Relaxed structures from a DFT study of the aqueous equilibrium [Cu(H2O)4]⁺ + CO3²⁻ ⇌ [Cu(CO3)(H2O)]⁻ + 3 H2O; ligand, in any protonation state: carbonate

They can include metastable forms and fragments. Learned potentials proposed many of the starting structures.

A dissolved species (1 C, 1 Cu, 2 H and 4 O atoms, charge -1, singlet), relaxed in B3LYP-D4 in a continuum of water:
8
pbc="F F F"
Cu 1.066 0.948 0.28
O -1.868 -0.078 -0.226
C -0.966 -0.923 -0.238
O 0.288 -0.736 -0.057
O -1.324 -2.215 -0.471
O 1.969 2.516 0.634
H -0.531 -2.778 -0.455
H 1.366 3.266 0.532

A dissolved species (1 C, 1 Cu, 4 H and 5 O atoms, charge -1, singlet), relaxed in B3LYP-D4 in a continuum of water:
11
pbc="F F F"
Cu -0.67 -0.482 0.54
O 2.14 1.801 2.287
C 1.521 1.163 1.378
O 0.407 0.535 1.706
O 1.949 1.116 0.164
O 0.523 -0.154 -1.606
O -1.991 -1.673 -0.278
H -2.104 -1.542 -1.235
H 1.097 0.373 -0.96
H -2.887 -1.648 0.098
H 0.014 0.51 -2.094

A dissolved species (1 C, 1 Cu, 2 H and 4 O atoms, charge -1, singlet), relaxed in B3LYP-D4 in a continuum of water:
8
pbc="F F F"
Cu -0.296 0.128 0.614
O 1.202 -0.208 -1.804
C 1.75 -0.914 -0.892
O 1.226 -0.91 0.333
O 2.782 -1.634 -1.085
O -1.839 1.203 1.031
H -2.531 0.75 1.544
H -2.293 1.585 0.26

A dissolved species (1 C, 1 Cu, 2 H and 4 O atoms, charge -1, singlet), relaxed in B3LYP-D4 in a continuum of water:
8
pbc="F F F"
Cu 0.536 -0.207 1.275
O -1.2 0.175 -2.346
C -0.408 0.47 -1.278
O -0.467 -0.37 -0.314
O 0.273 1.499 -1.346
O 1.51 -0.049 2.833
H 1.439 -0.866 3.348
H -1.682 -0.651 -2.172

A dissolved species with 12 outer waters (1 C, 1 Cu, 26 H and 16 O atoms, charge -1, singlet), relaxed in B3LYP-D4 in a continuum of water:
44
pbc="F F F"
Cu 1.572 1.488 1.152
O -0.682 0.405 -0.594
C 0.358 -0.288 -0.596
O 1.433 -0.033 0.046
O 0.354 -1.402 -1.339
O 1.629 2.974 2.277
H 1.228 -1.912 -1.266
H 1.369 3.737 1.726
O -1.612 -3.418 -0.893
H -2.501 -3.048 -1.119
H -0.99 -2.674 -1.02
O -4.061 -2.305 -1.503
H -3.774 -1.362 -1.637
H -4.384 -2.596 -2.369
O 0.255 4.734 0.32
H -0.441 4.039 0.402
H -0.183 5.554 0.59
O -0.784 2.564 3.354
H 0.154 2.745 3.045
H -1.043 3.346 3.863
O 1.965 -5.096 -2.602
H 0.978 -5.198 -2.623
H 2.296 -5.903 -2.179
O 4.888 0.679 2.287
H 5.707 0.433 2.741
H 4.639 1.556 2.672
O -3.132 0.213 -1.815
H -2.216 0.192 -1.448
H -3.587 0.889 -1.261
O -1.59 2.662 0.698
H -1.412 2.588 1.666
H -1.175 1.863 0.294
O 2.513 -2.853 -1.185
H 2.356 -3.684 -1.708
H 3.292 -2.436 -1.583
O -0.752 -5.299 -2.645
H -1.102 -5.066 -3.518
H -1.11 -4.605 -2.029
O -4.16 2.213 -0.143
H -3.272 2.417 0.245
H -4.675 1.841 0.589
O 4.038 3.095 3.306
H 3.111 3.11 2.902
H 4.505 3.839 2.899

A dissolved species with 12 outer waters (1 C, 1 Cu, 28 H and 17 O atoms, charge -1, singlet), relaxed in B3LYP-D4 in a continuum of water:
47
pbc="F F F"
Cu -0.99 -1.171 0.774
O 2.312 0.766 1.963
C 1.41 0.328 1.181
O 0.371 -0.285 1.696
O 1.472 0.472 -0.094
O 0.618 -1.407 -1.885
O -2.452 -2.202 0.131
H -2.923 -1.843 -0.675
H 0.916 -0.777 -1.183
H -3.114 -2.3 0.872
H -0.174 -0.966 -2.265
O 1.1 2.204 4.041
H 0.557 1.477 4.395
H 1.576 1.766 3.299
O -3.568 -1.296 -2.115
H -2.859 -0.72 -2.5
H -4.325 -0.707 -1.974
O -0.602 2.026 -1.109
H 0.093 1.463 -0.696
H -0.097 2.573 -1.755
O 3.038 1.716 -1.833
H 2.564 1.29 -1.064
H 3.906 1.989 -1.505
O 2.791 -0.878 4.138
H 2.644 -0.273 3.368
H 3.348 -0.372 4.748
O -1.465 0.19 -2.927
H -1.241 0.881 -2.251
H -1.003 0.488 -3.741
O -0.046 -0.558 4.324
H 0.079 -0.409 3.349
H 0.859 -0.813 4.594
O 2.356 -0.24 -3.737
H 1.789 -0.769 -3.125
H 2.737 0.447 -3.146
O -3.94 -2.456 2.338
H -4.486 -1.676 2.517
H -3.228 -2.437 3.027
O 1.025 3.236 -3.042
H 1.815 2.802 -2.649
H 0.76 2.633 -3.77
O 0.311 1.169 -4.845
H 0.324 1.181 -5.813
H 1.094 0.624 -4.563
O -1.91 -2.562 4.168
H -2.209 -2.761 5.067
H -1.232 -1.844 4.272
